Relaxed surfaces of GeTe (R3m)

Miller indices refer to the conventional cell with roughly a = 4.2 Å, c = 11.0 Å. A slab's termination, or an adsorbate's site, needn't be the most stable one. Unless it was free, the lattice is the bulk crystal's, which may come from another functional.

A (01-15) slab (9 Ge and 9 Te atoms), relaxed in r2SCAN+rVV10 with the first 8 atoms held:
18
Lattice="4.2054 0 0 2.1027 7.0453 0 0 0 29.7179" pbc="T T F"
Te 4.205 2.548 11.495
Ge 2.103 4.653 12.677
Te 4.205 6.455 13.344
Ge 4.205 1.516 14.525
Te 2.103 3.318 15.192
Ge 4.205 5.423 16.374
Te 4.205 0.18 17.041
Ge 2.103 2.285 18.223
Ge 2.101 6.965 7.287
Te 2.101 1.642 7.828
Ge 4.206 3.852 9.074
Te 2.104 5.632 9.739
Ge 2.101 0.788 10.734
Te 4.206 4.059 18.913
Ge 2.103 6.339 20.028
Te 2.105 0.984 20.692
Ge 4.204 3.4 21.658
Te 2.102 5.007 22.447

A (01-15) slab (12 Ge and 12 Te atoms), relaxed in r2SCAN+rVV10 with the first 6 atoms held:
24
Lattice="4.2054 0 0 2.1027 7.0453 0 0 0 35.2645" pbc="T T F"
Te 2.103 3.318 15.192
Ge 4.205 5.423 16.374
Te 4.205 0.18 17.041
Ge 2.103 2.285 18.223
Te 4.205 4.087 18.89
Ge 2.103 6.193 20.072
Ge 2.104 6.915 7.27
Te 2.105 1.599 7.801
Ge 4.208 3.869 9.02
Te 2.107 5.617 9.727
Ge 2.103 0.816 10.663
Te 4.209 2.555 11.407
Ge 2.1 4.736 12.732
Te 4.206 6.467 13.347
Ge 4.203 1.532 14.582
Te 2.105 0.915 20.703
Ge 4.205 3.139 21.82
Te 2.104 4.841 22.53
Ge 4.204 6.955 23.856
Te 4.205 1.706 24.442
Ge 2.103 3.969 25.586
Te 4.208 5.654 26.293
Ge 4.204 1.033 27.169
Te 2.102 2.631 27.983
